Relaxed surfaces of Zr3P (P42/n)

Miller indices refer to the conventional cell with roughly a = 10.8 Å, c = 5.4 Å. A slab's termination, or an adsorbate's site, needn't be the most stable one. Unless it was free, the lattice is the bulk crystal's, which may come from another functional.

A (110) slab with P3Zr beyond the crystal's formula (16 P and 40 Zr atoms), relaxed in r2SCAN:
56
Lattice="5.372 0 0 0 15.3327 0 0 0 27.3879" pbc="T T F"
Zr 1.483 4.071 7.763
Zr 3.889 11.737 7.763
P 2.731 6.393 8.055
P 2.641 14.059 8.055
P 0.127 1.858 8.614
Zr 0.021 6.779 8.6
P 5.245 9.524 8.614
Zr 5.351 14.446 8.6
Zr 2.765 1.261 8.994
Zr 2.607 8.928 8.994
Zr 4.081 4.091 9.061
Zr 1.291 11.758 9.061
Zr 1.214 3.567 10.702
Zr 2.498 6.406 10.726
Zr 4.158 11.233 10.702
Zr 2.874 14.072 10.726
Zr 5.206 0.822 11.123
P 5.126 5.784 11.127
Zr 0.165 8.488 11.123
P 0.246 13.45 11.127
P 2.473 1.266 11.729
P 2.899 8.933 11.729
Zr 3.782 3.675 12.236
Zr 1.59 11.341 12.236
Zr 3.934 6.87 13.435
Zr 1.438 14.536 13.435
Zr 1.101 5.308 13.537
Zr 4.271 12.974 13.537
Zr 1.101 2.359 13.851
Zr 4.271 10.025 13.851
Zr 3.934 0.797 13.953
Zr 1.438 8.463 13.953
Zr 3.782 3.992 15.151
Zr 1.59 11.658 15.151
P 2.473 6.4 15.658
P 2.899 14.066 15.658
P 5.126 1.883 16.261
Zr 5.206 6.844 16.265
P 0.246 9.549 16.261
Zr 0.165 14.511 16.265
Zr 2.498 1.261 16.662
Zr 1.214 4.099 16.686
Zr 2.874 8.927 16.662
Zr 4.158 11.766 16.686
Zr 4.081 3.575 18.327
Zr 1.291 11.241 18.327
Zr 2.765 6.405 18.394
Zr 2.607 14.071 18.394
Zr 0.021 0.887 18.788
P 0.127 5.808 18.774
Zr 5.351 8.554 18.788
P 5.245 13.475 18.774
P 2.731 1.274 19.333
P 2.641 8.94 19.333
Zr 1.483 3.595 19.625
Zr 3.889 11.262 19.625

A (110) slab (16 P and 48 Zr atoms), relaxed in r2SCAN:
64
Lattice="5.372 0 0 0 15.3327 0 0 0 28.7199" pbc="T T F"
Zr 4.128 3.477 7.638
Zr 1.244 11.144 7.638
Zr 2.787 6.353 7.747
Zr 2.585 14.019 7.747
P 0.11 5.802 7.925
P 5.262 13.468 7.925
Zr 0.167 0.832 8.079
Zr 5.205 8.499 8.079
P 2.864 1.265 8.539
P 2.508 8.931 8.539
Zr 1.507 3.7 9.01
Zr 3.865 11.366 9.01
Zr 4.168 5.274 10.35
Zr 1.37 6.895 10.263
Zr 1.204 12.94 10.35
Zr 4.002 14.561 10.263
Zr 4.214 2.367 10.685
Zr 1.158 10.033 10.685
Zr 1.448 0.813 10.81
Zr 3.924 8.479 10.81
Zr 1.513 4.013 12.005
Zr 3.859 11.679 12.005
P 2.865 6.405 12.465
P 2.507 14.071 12.465
P 0.197 1.9 13.092
Zr 0.136 6.835 13.1
P 5.175 9.566 13.092
Zr 5.236 14.501 13.1
Zr 2.836 1.262 13.527
Zr 4.099 4.109 13.547
Zr 2.536 8.928 13.527
Zr 1.273 11.775 13.547
Zr 1.273 3.558 15.173
Zr 2.536 6.405 15.193
Zr 4.099 11.224 15.173
Zr 2.836 14.071 15.193
Zr 5.236 0.832 15.619
P 5.175 5.767 15.628
Zr 0.136 8.498 15.619
P 0.197 13.433 15.628
P 2.507 1.261 16.255
P 2.865 8.928 16.255
Zr 3.859 3.653 16.714
Zr 1.513 11.32 16.714
Zr 3.924 6.854 17.909
Zr 1.448 14.52 17.909
Zr 1.158 5.3 18.035
Zr 4.214 12.966 18.035
Zr 1.204 2.393 18.37
Zr 4.168 10.059 18.37
Zr 4.002 0.772 18.457
Zr 1.37 8.438 18.457
Zr 3.865 3.967 19.71
Zr 1.507 11.633 19.71
P 2.508 6.402 20.181
P 2.864 14.068 20.181
Zr 5.205 6.834 20.641
Zr 0.167 14.5 20.641
P 5.262 1.865 20.795
P 0.11 9.531 20.795
Zr 2.585 1.313 20.973
Zr 2.787 8.98 20.973
Zr 1.244 4.189 21.081
Zr 4.128 11.855 21.081

A (110) slab with P6 beyond the crystal's formula (32 P and 78 Zr atoms), relaxed in r2SCAN:
110
Lattice="10.744 0 0 0 15.3327 0 0 0 27.3879" pbc="T T F"
Zr 6.874 4.098 7.794
Zr 9.261 11.718 7.787
Zr 3.881 11.761 7.788
P 8.184 6.38 8.021
P 2.766 6.466 8.119
P 2.61 14.061 8.055
P 8.002 14.059 8.061
P 5.454 1.922 8.616
Zr 0.111 6.799 8.585
Zr 5.385 6.785 8.608
P 5.258 9.549 8.628
P 10.628 9.496 8.636
Zr 5.329 14.467 8.6
Zr 10.691 14.454 8.594
P 0.09 1.78 8.681
Zr 2.743 1.246 9.03
Zr 8.108 1.265 8.98
Zr 9.469 4.068 9.012
Zr 3.996 4.186 9.025
Zr 8.004 8.92 8.984
Zr 2.633 8.961 9.017
Zr 1.279 11.75 9.063
Zr 6.671 11.77 9.076
Zr 1.216 3.532 10.617
Zr 6.584 3.565 10.693
Zr 7.89 6.388 10.685
Zr 4.169 11.248 10.73
Zr 9.534 11.225 10.723
Zr 2.869 14.062 10.725
Zr 8.252 14.069 10.731
Zr 2.505 6.459 10.793
Zr 5.195 0.828 11.109
P 5.132 5.776 11.114
P 10.528 5.758 11.059
Zr 0.171 8.485 11.141
Zr 5.551 8.489 11.126
P 0.244 13.452 11.131
P 5.622 13.46 11.136
Zr 10.56 0.814 11.172
P 2.462 1.258 11.727
P 7.838 1.266 11.724
P 8.272 8.923 11.731
P 2.914 8.957 11.757
Zr 3.751 3.678 12.181
Zr 9.172 3.664 12.223
Zr 1.594 11.345 12.253
Zr 6.968 11.344 12.253
Zr 3.943 6.871 13.438
Zr 9.307 6.858 13.425
Zr 1.442 14.53 13.445
Zr 6.82 14.539 13.425
Zr 1.101 5.29 13.494
Zr 6.483 5.315 13.519
Zr 9.649 12.979 13.538
Zr 4.28 12.974 13.552
Zr 1.092 2.359 13.836
Zr 6.467 2.353 13.85
Zr 3.93 0.803 13.943
Zr 4.271 10.043 13.893
Zr 9.633 10.018 13.869
Zr 9.296 0.794 13.963
Zr 1.429 8.461 13.95
Zr 6.809 8.475 13.963
Zr 3.778 3.988 15.135
Zr 9.148 3.988 15.135
Zr 1.621 11.655 15.207
Zr 6.944 11.668 15.164
P 2.458 6.375 15.631
P 7.844 6.409 15.657
P 2.91 14.075 15.661
P 8.278 14.067 15.664
Zr 5.201 6.848 16.247
Zr 5.556 14.519 16.216
P 5.128 1.88 16.257
P 10.494 1.873 16.252
Zr 10.565 6.844 16.262
P 0.24 9.557 16.274
P 5.587 9.575 16.329
Zr 0.177 14.504 16.279
Zr 2.867 8.874 16.595
Zr 2.503 1.27 16.663
Zr 7.864 1.264 16.656
Zr 1.203 4.085 16.658
Zr 6.582 4.108 16.664
Zr 8.226 8.944 16.703
Zr 9.532 11.767 16.695
Zr 4.156 11.801 16.771
Zr 4.093 3.583 18.325
Zr 9.445 3.563 18.312
Zr 2.739 6.372 18.371
Zr 8.112 6.413 18.404
Zr 1.376 11.146 18.363
Zr 6.647 11.265 18.376
Zr 2.629 14.087 18.358
Zr 8.008 14.068 18.408
P 5.282 13.553 18.707
Zr 0.043 0.866 18.788
Zr 5.425 0.879 18.794
P 0.114 5.783 18.76
P 5.488 5.837 18.752
Zr 5.261 8.534 18.803
Zr 10.731 8.548 18.78
P 10.662 13.41 18.772
P 2.762 1.272 19.333
P 8.114 1.274 19.327
P 2.606 8.867 19.269
P 7.932 8.952 19.367
Zr 1.491 3.572 19.599
Zr 6.855 3.615 19.601
Zr 9.242 11.234 19.594

A (110) slab with P4 beyond the crystal's formula (30 P and 78 Zr atoms), relaxed in r2SCAN:
108
Lattice="10.744 0 0 0 15.3327 0 0 0 27.3879" pbc="T T F"
Zr 6.86 4.113 7.791
Zr 9.245 11.746 7.78
Zr 3.883 11.761 7.789
P 8.166 6.401 8.059
P 2.611 14.059 8.052
P 7.998 14.081 8.062
P 5.464 1.925 8.629
Zr 10.708 6.857 8.649
P 5.24 9.528 8.618
P 10.596 9.54 8.605
Zr 5.327 14.471 8.598
Zr 10.694 14.458 8.591
P 0.096 1.787 8.679
Zr 5.53 6.776 8.684
Zr 2.751 1.244 9.024
Zr 8.119 1.277 8.991
Zr 9.481 4.094 9.013
Zr 7.994 8.936 8.988
Zr 4.023 4.194 9.079
Zr 2.594 9.01 9.091
Zr 1.28 11.756 9.062
Zr 6.655 11.774 9.067
Zr 1.237 3.551 10.561
Zr 6.602 3.574 10.7
Zr 7.908 6.396 10.733
Zr 2.519 6.476 10.676
Zr 4.164 11.241 10.729
Zr 9.527 11.232 10.718
Zr 2.871 14.066 10.724
Zr 8.247 14.071 10.73
Zr 5.202 0.84 11.116
P 5.144 5.773 11.144
P 10.528 5.759 11.087
Zr 0.16 8.481 11.133
Zr 5.547 8.492 11.13
P 0.243 13.456 11.131
P 5.616 13.463 11.133
Zr 10.569 0.818 11.168
P 2.469 1.267 11.721
P 7.846 1.266 11.729
P 8.27 8.93 11.738
P 2.921 8.947 11.765
Zr 3.767 3.675 12.184
Zr 9.194 3.661 12.226
Zr 1.594 11.343 12.249
Zr 6.954 11.346 12.249
Zr 3.926 6.854 13.418
Zr 9.316 6.859 13.434
Zr 1.443 14.531 13.442
Zr 6.814 14.538 13.425
Zr 1.123 5.314 13.479
Zr 6.481 5.309 13.531
Zr 9.645 12.978 13.535
Zr 4.276 12.97 13.557
Zr 1.096 2.363 13.831
Zr 3.929 0.802 13.945
Zr 6.471 2.354 13.853
Zr 4.249 10.019 13.909
Zr 9.635 10.024 13.857
Zr 9.302 0.795 13.963
Zr 1.446 8.479 13.97
Zr 6.8 8.474 13.954
Zr 3.778 3.99 15.139
Zr 9.162 3.986 15.139
Zr 1.605 11.658 15.204
Zr 6.922 11.672 15.162
P 2.451 6.386 15.623
P 7.846 6.403 15.65
P 2.903 14.065 15.667
P 8.27 14.067 15.659
P 0.228 9.56 16.244
Zr 5.547 14.514 16.22
P 5.129 1.877 16.257
P 10.5 1.87 16.255
Zr 10.569 6.841 16.258
Zr 5.212 6.852 16.255
P 5.588 9.574 16.301
Zr 0.17 14.493 16.271
Zr 2.501 1.266 16.664
Zr 7.869 1.261 16.658
Zr 1.208 4.091 16.659
Zr 6.589 4.101 16.67
Zr 2.853 8.857 16.712
Zr 8.208 8.936 16.655
Zr 9.514 11.758 16.688
Zr 4.135 11.782 16.827
Zr 4.092 3.577 18.326
Zr 9.461 3.558 18.321
Zr 2.778 6.323 18.297
Zr 1.349 11.139 18.309
Zr 8.121 6.397 18.4
Zr 6.635 11.238 18.375
Zr 2.621 14.088 18.364
Zr 7.997 14.056 18.397
Zr 5.408 8.475 18.739
Zr 10.586 8.557 18.704
P 5.276 13.546 18.709
Zr 0.045 0.862 18.79
Zr 5.422 0.875 18.797
P 0.132 5.805 18.77
P 5.52 5.793 18.783
P 10.652 13.408 18.759
P 2.761 1.273 19.335
P 8.118 1.252 19.326
P 7.95 8.931 19.329
Zr 1.489 3.571 19.599
Zr 6.871 3.586 19.608
Zr 9.256 11.22 19.597

A (110) slab with Zr20 beyond the crystal's formula (32 P and 116 Zr atoms), relaxed in r2SCAN:
148
Lattice="10.744 0 0 0 15.3327 0 0 0 33.2775" pbc="T T F"
Zr 1.534 3.648 7.68
Zr 3.838 11.314 7.68
Zr 1.539 6.683 8.623
Zr 3.833 14.35 8.623
Zr 6.844 7 8.71
Zr 9.272 14.666 8.71
Zr 4.206 5.177 8.909
Zr 1.166 12.844 8.909
Zr 9.757 5.238 8.971
Zr 6.359 12.904 8.971
Zr 6.698 0.745 9.222
Zr 9.418 8.411 9.222
Zr 1.356 0.764 9.288
Zr 3.992 2.287 9.317
Zr 9.578 2.334 9.283
Zr 4.016 8.431 9.288
Zr 1.38 9.953 9.317
Zr 6.538 10 9.283
Zr 6.889 3.999 10.358
Zr 9.227 11.665 10.358
Zr 1.556 3.969 10.485
Zr 3.816 11.635 10.485
P 2.897 6.37 10.923
P 8.261 6.402 10.882
P 2.475 14.037 10.923
P 7.855 14.069 10.882
P 5.558 1.879 11.529
Zr 0.157 6.825 11.502
Zr 5.535 6.821 11.52
P 10.558 9.545 11.529
Zr 5.215 14.491 11.502
Zr 10.581 14.487 11.52
P 0.181 1.885 11.59
P 5.191 9.552 11.59
Zr 8.171 1.246 11.918
Zr 7.945 8.912 11.918
Zr 2.825 1.232 11.982
Zr 4.114 4.103 12.022
Zr 9.45 4.119 12.013
Zr 2.547 8.899 11.982
Zr 1.258 11.769 12.022
Zr 6.666 11.786 12.013
Zr 1.253 3.556 13.628
Zr 6.636 3.564 13.577
Zr 7.901 6.408 13.628
Zr 4.119 11.222 13.628
Zr 9.48 11.23 13.577
Zr 8.215 14.075 13.628
Zr 2.532 6.393 13.654
Zr 2.84 14.059 13.654
Zr 10.568 0.838 14.083
Zr 5.205 0.85 14.069
P 5.178 5.768 14.071
P 10.539 5.776 14.062
Zr 0.167 8.517 14.069
Zr 5.548 8.504 14.083
P 0.194 13.435 14.071
P 5.577 13.443 14.062
P 2.471 1.257 14.712
P 7.844 1.269 14.689
P 2.901 8.923 14.712
P 8.272 8.935 14.689
Zr 3.821 3.654 15.171
Zr 9.189 3.659 15.171
Zr 1.551 11.32 15.171
Zr 6.927 11.326 15.171
Zr 3.95 6.856 16.37
Zr 9.31 6.858 16.364
Zr 1.422 14.522 16.37
Zr 6.806 14.524 16.364
Zr 1.133 5.308 16.462
Zr 6.512 5.31 16.466
Zr 4.239 12.975 16.462
Zr 9.604 12.976 16.466
Zr 1.133 2.358 16.815
Zr 6.512 2.357 16.812
Zr 4.239 10.024 16.815
Zr 9.604 10.023 16.812
Zr 3.95 0.81 16.908
Zr 9.31 0.809 16.913
Zr 1.422 8.477 16.908
Zr 6.806 8.475 16.913
Zr 3.821 4.012 18.107
Zr 9.189 4.007 18.107
Zr 1.551 11.679 18.107
Zr 6.927 11.674 18.107
P 2.471 6.409 18.566
P 7.844 6.398 18.588
P 2.901 14.076 18.566
P 8.272 14.064 18.588
P 5.178 1.898 19.206
P 10.539 1.89 19.216
Zr 5.205 6.816 19.208
Zr 10.568 6.828 19.194
P 0.194 9.564 19.206
P 5.577 9.556 19.216
Zr 0.167 14.483 19.208
Zr 5.548 14.495 19.194
Zr 2.532 1.274 19.623
Zr 7.901 1.258 19.65
Zr 1.253 4.111 19.649
Zr 2.84 8.94 19.623
Zr 8.215 8.925 19.65
Zr 4.119 11.777 19.649
Zr 6.636 4.102 19.701
Zr 9.48 11.769 19.701
Zr 9.45 3.547 21.264
Zr 4.114 3.564 21.256
Zr 2.825 6.434 21.296
Zr 1.258 11.23 21.256
Zr 6.666 11.214 21.264
Zr 2.547 14.1 21.296
Zr 8.171 6.42 21.36
Zr 7.945 14.087 21.36
P 0.181 5.781 21.688
P 5.558 5.787 21.749
P 5.191 13.447 21.688
P 10.558 13.454 21.749
Zr 0.157 0.842 21.776
Zr 5.535 0.846 21.758
Zr 5.215 8.508 21.776
Zr 10.581 8.512 21.758
P 2.897 1.296 22.354
P 8.261 1.264 22.396
P 7.855 8.93 22.396
P 2.475 8.962 22.354
Zr 1.556 3.698 22.793
Zr 3.816 11.364 22.793
Zr 6.889 3.667 22.919
Zr 9.227 11.334 22.919
Zr 9.578 5.333 23.995
Zr 3.992 5.38 23.961
Zr 1.356 6.902 23.989
Zr 1.38 13.046 23.961
Zr 6.538 12.999 23.995
Zr 4.016 14.568 23.989
Zr 6.698 6.921 24.055
Zr 9.418 14.588 24.055
Zr 9.757 2.428 24.307
Zr 6.359 10.095 24.307
Zr 4.206 2.489 24.369
Zr 1.166 10.156 24.369
Zr 6.844 0.666 24.568
Zr 9.272 8.333 24.568
Zr 1.539 0.983 24.655
Zr 3.833 8.649 24.655
Zr 1.534 4.019 25.597
Zr 3.838 11.685 25.597

A (110) slab with P4Zr2 beyond the crystal's formula (16 P and 38 Zr atoms), relaxed in r2SCAN:
54
Lattice="5.372 0 0 0 15.3327 0 0 0 27.3879" pbc="T T F"
Zr 1.49 4.076 7.797
P 2.783 6.389 8.066
P 2.562 14.121 8.094
P 0.111 1.859 8.644
Zr 0.088 6.816 8.599
Zr 5.299 14.459 8.61
P 5.353 9.518 8.677
Zr 2.731 1.282 8.995
Zr 2.679 8.909 9.013
Zr 1.405 11.843 9.022
Zr 4.092 4.102 9.088
Zr 4.125 11.201 10.573
Zr 1.211 3.571 10.742
Zr 2.509 6.391 10.735
Zr 2.835 14.119 10.77
Zr 5.193 0.821 11.135
P 5.138 5.797 11.139
P 0.205 13.405 11.051
Zr 0.198 8.486 11.158
P 2.916 8.931 11.717
P 2.461 1.287 11.754
Zr 1.595 11.339 12.187
Zr 3.781 3.686 12.266
Zr 3.923 6.862 13.435
Zr 1.42 14.532 13.434
Zr 4.254 12.955 13.483
Zr 1.092 5.311 13.554
Zr 4.28 10.022 13.834
Zr 1.118 2.378 13.905
Zr 3.952 0.801 13.954
Zr 1.449 8.47 13.953
Zr 1.591 11.646 15.122
Zr 3.777 3.993 15.201
P 2.911 14.045 15.634
P 2.456 6.401 15.671
Zr 5.174 6.846 16.23
P 0.234 9.535 16.249
P 5.167 1.928 16.337
Zr 0.179 14.511 16.253
Zr 2.537 1.214 16.618
Zr 4.161 11.762 16.646
Zr 2.863 8.942 16.653
Zr 1.247 4.132 16.815
Zr 1.28 11.231 18.3
Zr 3.967 3.49 18.366
Zr 2.693 6.424 18.375
Zr 2.641 14.051 18.393
P 0.019 5.814 18.711
P 5.261 13.473 18.744
Zr 0.073 0.874 18.778
Zr 5.284 8.517 18.789
P 2.81 1.211 19.294
P 2.589 8.944 19.322
Zr 3.882 11.256 19.591

A (110) slab with Zr18 beyond the crystal's formula (32 P and 114 Zr atoms), relaxed in r2SCAN:
146
Lattice="10.744 0 0 0 15.3327 0 0 0 33.2775" pbc="T T F"
Zr 3.874 11.329 7.686
Zr 3.85 14.352 8.649
Zr 1.518 6.918 8.715
Zr 6.844 6.915 8.705
Zr 9.263 14.627 8.739
Zr 1.163 12.849 8.919
Zr 4.34 5.26 9.009
Zr 9.734 5.322 8.983
Zr 6.365 12.884 9
Zr 1.316 0.674 9.246
Zr 6.687 0.728 9.247
Zr 9.443 8.376 9.221
Zr 4.111 2.271 9.335
Zr 9.468 2.255 9.306
Zr 4.042 8.447 9.294
Zr 1.39 9.957 9.331
Zr 6.531 10.012 9.291
Zr 1.538 3.982 10.325
Zr 6.907 3.986 10.331
Zr 9.223 11.648 10.379
Zr 3.816 11.64 10.508
P 2.891 6.374 10.937
P 8.26 6.398 10.901
P 2.473 14.04 10.936
P 7.852 14.046 10.922
P 0.193 1.891 11.534
P 5.568 1.882 11.541
Zr 0.15 6.809 11.523
Zr 5.533 6.809 11.528
P 10.56 9.549 11.547
Zr 5.207 14.496 11.521
Zr 10.586 14.493 11.532
P 5.196 9.55 11.602
Zr 2.808 1.243 11.932
Zr 8.18 1.237 11.931
Zr 7.953 8.908 11.918
Zr 4.096 4.102 11.991
Zr 9.467 4.109 11.98
Zr 2.554 8.89 11.982
Zr 1.255 11.767 12.042
Zr 6.661 11.778 12.034
Zr 1.252 3.56 13.576
Zr 6.633 3.561 13.574
Zr 7.907 6.407 13.635
Zr 4.115 11.223 13.642
Zr 9.481 11.231 13.595
Zr 2.532 6.395 13.66
Zr 2.837 14.062 13.659
Zr 8.216 14.067 13.655
Zr 10.575 0.848 14.061
Zr 5.197 0.851 14.069
P 5.181 5.767 14.067
P 10.546 5.77 14.063
Zr 0.166 8.517 14.074
Zr 5.553 8.509 14.094
P 0.194 13.438 14.085
P 5.572 13.443 14.079
P 2.473 1.264 14.685
P 7.844 1.266 14.687
P 2.901 8.925 14.718
P 8.271 8.935 14.694
Zr 3.819 3.656 15.154
Zr 9.191 3.653 15.152
Zr 1.551 11.321 15.183
Zr 6.926 11.329 15.185
Zr 3.951 6.856 16.368
Zr 9.312 6.855 16.361
Zr 1.428 14.524 16.376
Zr 6.801 14.527 16.377
Zr 1.137 5.305 16.454
Zr 6.515 5.309 16.459
Zr 4.233 12.974 16.48
Zr 9.605 12.971 16.478
Zr 1.139 2.359 16.798
Zr 6.511 2.361 16.799
Zr 4.235 10.028 16.824
Zr 9.601 10.024 16.819
Zr 3.944 0.808 16.902
Zr 9.315 0.806 16.901
Zr 1.421 8.477 16.909
Zr 6.804 8.478 16.916
Zr 3.821 4.012 18.094
Zr 9.19 4.004 18.093
Zr 1.553 11.677 18.124
Zr 6.925 11.68 18.126
P 2.471 6.408 18.56
P 7.845 6.398 18.584
P 2.899 14.068 18.592
P 8.272 14.066 18.591
P 5.178 1.894 19.193
P 10.544 1.89 19.198
Zr 5.206 6.816 19.204
Zr 10.563 6.824 19.183
P 0.191 9.566 19.21
P 5.569 9.562 19.214
Zr 0.175 14.482 19.209
Zr 5.541 14.484 19.216
Zr 2.535 1.271 19.619
Zr 7.9 1.266 19.622
Zr 1.257 4.11 19.636
Zr 2.84 8.938 19.618
Zr 8.209 8.926 19.643
Zr 6.635 4.102 19.682
Zr 4.12 11.773 19.701
Zr 9.483 11.772 19.704
Zr 4.117 3.566 21.236
Zr 9.455 3.555 21.243
Zr 2.818 6.442 21.295
Zr 1.276 11.231 21.287
Zr 6.649 11.224 21.298
Zr 2.564 14.09 21.346
Zr 7.935 14.095 21.347
Zr 8.163 6.425 21.359
Zr 5.53 0.84 21.745
P 0.176 5.783 21.675
P 5.556 5.784 21.731
Zr 10.583 8.524 21.749
P 5.179 13.441 21.744
P 10.548 13.451 21.736
Zr 0.165 0.837 21.757
Zr 5.222 8.523 21.755
P 2.899 1.293 22.342
P 2.481 8.959 22.341
P 8.264 1.287 22.355
P 7.856 8.935 22.377
Zr 1.556 3.693 22.77
Zr 6.893 3.685 22.899
Zr 9.209 11.347 22.946
Zr 3.834 11.35 22.953
Zr 3.982 5.376 23.946
Zr 1.261 13.062 23.943
Zr 9.585 5.321 23.987
Zr 1.33 6.886 23.984
Zr 6.647 13.078 23.972
Zr 9.429 14.604 24.031
Zr 4.056 14.659 24.032
Zr 6.673 6.956 24.056
Zr 9.751 2.449 24.278
Zr 6.381 10.01 24.294
Zr 1.032 10.073 24.268
Zr 4.209 2.484 24.358
Zr 6.853 0.706 24.539
Zr 1.522 0.981 24.628
Zr 3.854 8.414 24.563
Zr 9.272 8.418 24.572
Zr 1.498 4.003 25.592

A (110) slab with Zr8 beyond the crystal's formula (16 P and 56 Zr atoms), relaxed in r2SCAN:
72
Lattice="5.372 0 0 0 15.3327 0 0 0 30.8826" pbc="T T F"
Zr 1.505 6.892 7.535
Zr 3.866 14.559 7.535
Zr 4.358 5.277 7.826
Zr 1.013 12.944 7.826
Zr 1.299 0.706 8.053
Zr 4.108 2.255 8.139
Zr 4.073 8.372 8.053
Zr 1.264 9.921 8.139
Zr 1.537 3.985 9.156
Zr 3.835 11.651 9.156
P 2.898 6.378 9.745
P 2.474 14.045 9.745
Zr 0.16 6.819 10.339
Zr 5.212 14.486 10.339
P 0.191 1.89 10.359
P 5.181 9.556 10.359
Zr 2.801 1.234 10.739
Zr 2.571 8.901 10.739
Zr 4.098 4.103 10.807
Zr 1.274 11.77 10.807
Zr 1.257 3.561 12.394
Zr 4.115 11.228 12.394
Zr 2.535 6.399 12.462
Zr 2.837 14.065 12.462
Zr 5.196 0.851 12.877
P 5.179 5.771 12.882
Zr 0.176 8.517 12.877
P 0.193 13.437 12.882
P 2.471 1.266 13.496
P 2.901 8.933 13.496
Zr 3.819 3.656 13.97
Zr 1.553 11.322 13.97
Zr 3.944 6.858 15.176
Zr 1.428 14.525 15.176
Zr 1.141 5.305 15.273
Zr 4.231 12.971 15.273
Zr 1.141 2.362 15.609
Zr 4.231 10.028 15.609
Zr 3.944 0.808 15.707
Zr 1.428 8.474 15.707
Zr 3.819 4.011 16.913
Zr 1.553 11.677 16.913
P 2.471 6.4 17.386
P 2.901 14.066 17.386
P 5.179 1.895 18.001
Zr 5.196 6.815 18.005
P 0.193 9.562 18.001
Zr 0.176 14.482 18.005
Zr 2.535 1.267 18.42
Zr 2.837 8.934 18.42
Zr 1.257 4.105 18.489
Zr 4.115 11.772 18.489
Zr 4.098 3.563 20.076
Zr 2.801 6.432 20.143
Zr 1.274 11.229 20.076
Zr 2.571 14.098 20.143
Zr 0.16 0.847 20.544
P 0.191 5.777 20.523
Zr 5.212 8.513 20.544
P 5.181 13.443 20.523
P 2.898 1.288 21.138
P 2.474 8.954 21.138
Zr 1.537 3.682 21.726
Zr 3.835 11.348 21.726
Zr 4.108 5.412 22.743
Zr 1.264 13.078 22.743
Zr 1.299 6.961 22.829
Zr 4.073 14.627 22.829
Zr 4.358 2.389 23.057
Zr 1.013 10.056 23.057
Zr 1.505 0.774 23.348
Zr 3.866 8.441 23.348

A (110) slab with Zr22 beyond the crystal's formula (16 P and 70 Zr atoms), relaxed in r2SCAN:
86
Lattice="10.744 0 0 0 15.3327 0 0 0 25.6112" pbc="T T F"
Zr 6.92 3.65 7.642
Zr 1.489 3.66 7.635
Zr 9.244 11.31 7.682
Zr 1.481 6.737 8.622
Zr 6.87 6.734 8.63
Zr 9.233 14.347 8.601
Zr 3.893 14.673 8.711
Zr 4.277 5.201 8.899
Zr 9.646 5.187 8.915
Zr 6.539 12.873 8.877
Zr 1.008 12.891 8.984
Zr 9.496 2.33 9.242
Zr 4.036 8.41 9.225
Zr 1.361 0.809 9.266
Zr 6.734 0.763 9.261
Zr 4.112 2.336 9.267
Zr 9.378 8.478 9.281
Zr 6.752 9.937 9.305
Zr 1.162 9.997 9.276
Zr 3.845 11.657 10.344
Zr 1.545 3.988 10.432
Zr 6.922 3.963 10.424
Zr 9.189 11.651 10.481
P 2.9 6.404 10.883
P 8.269 6.378 10.907
P 2.479 14.056 10.91
P 7.843 14.061 10.89
Zr 0.172 6.82 11.497
Zr 5.54 6.826 11.487
P 5.178 9.546 11.53
Zr 5.201 14.479 11.507
Zr 10.575 14.478 11.509
P 0.172 1.876 11.573
P 5.549 1.881 11.582
P 10.565 9.546 11.581
Zr 2.559 8.921 11.917
Zr 2.813 1.232 11.975
Zr 8.187 1.244 11.968
Zr 4.093 4.114 12.036
Zr 9.463 4.109 12.031
Zr 7.916 8.91 11.979
Zr 1.286 11.78 12.049
Zr 6.627 11.774 12.002
Zr 1.279 3.553 13.575
Zr 6.653 3.557 13.58
Zr 2.559 6.434 13.636
Zr 7.929 6.423 13.643
Zr 4.086 11.219 13.562
Zr 9.489 11.225 13.609
Zr 8.2 14.089 13.633
Zr 2.812 14.078 13.694
P 5.2 5.79 14.038
P 10.567 5.785 14.029
P 5.551 13.453 14.03
Zr 5.2 0.846 14.114
Zr 10.576 0.841 14.124
Zr 0.171 8.52 14.104
Zr 5.541 8.521 14.102
P 0.194 13.453 14.082
P 2.471 1.263 14.728
P 7.847 1.288 14.704
P 2.893 8.943 14.701
P 8.273 8.938 14.721
Zr 6.927 11.348 15.13
Zr 3.827 3.679 15.18
Zr 9.194 3.703 15.187
Zr 1.527 11.342 15.267
Zr 1.26 5.331 16.344
Zr 4.011 6.857 16.345
Zr 4.21 13.002 16.336
Zr 9.364 13.062 16.306
Zr 6.738 14.521 16.331
Zr 6.62 5.336 16.37
Zr 9.382 6.904 16.351
Zr 1.336 14.589 16.386
Zr 4.364 10.108 16.627
Zr 1.095 2.465 16.712
Zr 6.47 2.479 16.696
Zr 9.577 10.126 16.734
Zr 1.479 8.326 16.901
Zr 3.891 0.929 16.989
Zr 9.246 0.932 16.981
Zr 6.883 8.652 17.01
Zr 6.872 11.689 17.93
Zr 3.883 4.006 17.976
Zr 9.196 4.016 17.969

A (110) slab with Zr12 beyond the crystal's formula (8 P and 36 Zr atoms), relaxed in r2SCAN:
44
Lattice="5.372 0 0 0 15.3327 0 0 0 25.6112" pbc="T T F"
Zr 1.536 3.644 7.642
Zr 3.836 11.31 7.642
Zr 1.499 6.72 8.602
Zr 3.873 14.386 8.602
Zr 4.273 5.2 8.9
Zr 1.099 12.866 8.9
Zr 4.129 2.318 9.238
Zr 1.243 9.984 9.238
Zr 1.402 0.816 9.267
Zr 3.97 8.482 9.267
Zr 1.556 3.981 10.432
Zr 3.816 11.647 10.432
P 2.896 6.393 10.888
P 2.476 14.059 10.888
Zr 0.169 6.824 11.488
Zr 5.203 14.49 11.488
P 0.182 1.878 11.572
P 5.19 9.544 11.572
Zr 2.826 1.249 11.98
Zr 4.096 4.114 12.031
Zr 2.546 8.915 11.98
Zr 1.276 11.78 12.031
Zr 1.276 3.553 13.58
Zr 2.546 6.417 13.631
Zr 4.096 11.219 13.58
Zr 2.826 14.084 13.631
P 5.19 5.788 14.039
P 0.182 13.455 14.039
Zr 5.203 0.842 14.124
Zr 0.169 8.509 14.124
P 2.476 1.274 14.724
P 2.896 8.94 14.724
Zr 3.816 3.686 15.179
Zr 1.556 11.352 15.179
Zr 3.97 6.851 16.344
Zr 1.402 14.517 16.344
Zr 1.243 5.349 16.373
Zr 4.129 13.015 16.373
Zr 1.099 2.466 16.711
Zr 4.273 10.133 16.711
Zr 3.873 0.946 17.009
Zr 1.499 8.613 17.009
Zr 3.836 4.023 17.969
Zr 1.536 11.689 17.969
